Relaxed crystal structures

YAg2Tl (Fm-3m), relaxed in r2SCAN:
{"group": "Fm-3m", "cell": {"a": 7.004}, "sites": [["Y", "4a", 0, 0, 0], ["Ag", "8c", 0.25, 0.25, 0.25], ["Tl", "4b", 0.5, 0.5, 0.5]]}

NaYHg2 (Fm-3m), relaxed in r2SCAN:
{"group": "Fm-3m", "cell": {"a": 7.26}, "sites": [["Y", "4a", 0, 0, 0], ["Hg", "8c", 0.25, 0.25, 0.25], ["Na", "4b", 0.5, 0.5, 0.5]]}

SrYHg2 (Fm-3m), relaxed in PBE:
{"group": "Fm-3m", "cell": {"a": 7.704}, "sites": [["Y", "4a", 0, 0, 0], ["Hg", "8c", 0.25, 0.25, 0.25], ["Sr", "4b", 0.5, 0.5, 0.5]]}

LuYHg2 (Fm-3m), relaxed in PBE:
{"group": "Fm-3m", "cell": {"a": 7.384}, "sites": [["Y", "4a", 0, 0, 0], ["Hg", "8c", 0.25, 0.25, 0.25], ["Lu", "4b", 0.5, 0.5, 0.5]]}

NaYPd2 (Fm-3m), relaxed in r2SCAN:
{"group": "Fm-3m", "cell": {"a": 6.803}, "sites": [["Y", "4a", 0, 0, 0], ["Pd", "8c", 0.25, 0.25, 0.25], ["Na", "4b", 0.5, 0.5, 0.5]]}

LuYIr2 (Fm-3m), relaxed in PBE:
{"group": "Fm-3m", "cell": {"a": 6.792}, "sites": [["Y", "4a", 0, 0, 0], ["Ir", "8c", 0.25, 0.25, 0.25], ["Lu", "4b", 0.5, 0.5, 0.5]]}

LuYRh2 (Fm-3m), relaxed in PBE:
{"group": "Fm-3m", "cell": {"a": 6.795}, "sites": [["Y", "4a", 0, 0, 0], ["Rh", "8c", 0.25, 0.25, 0.25], ["Lu", "4b", 0.5, 0.5, 0.5]]}
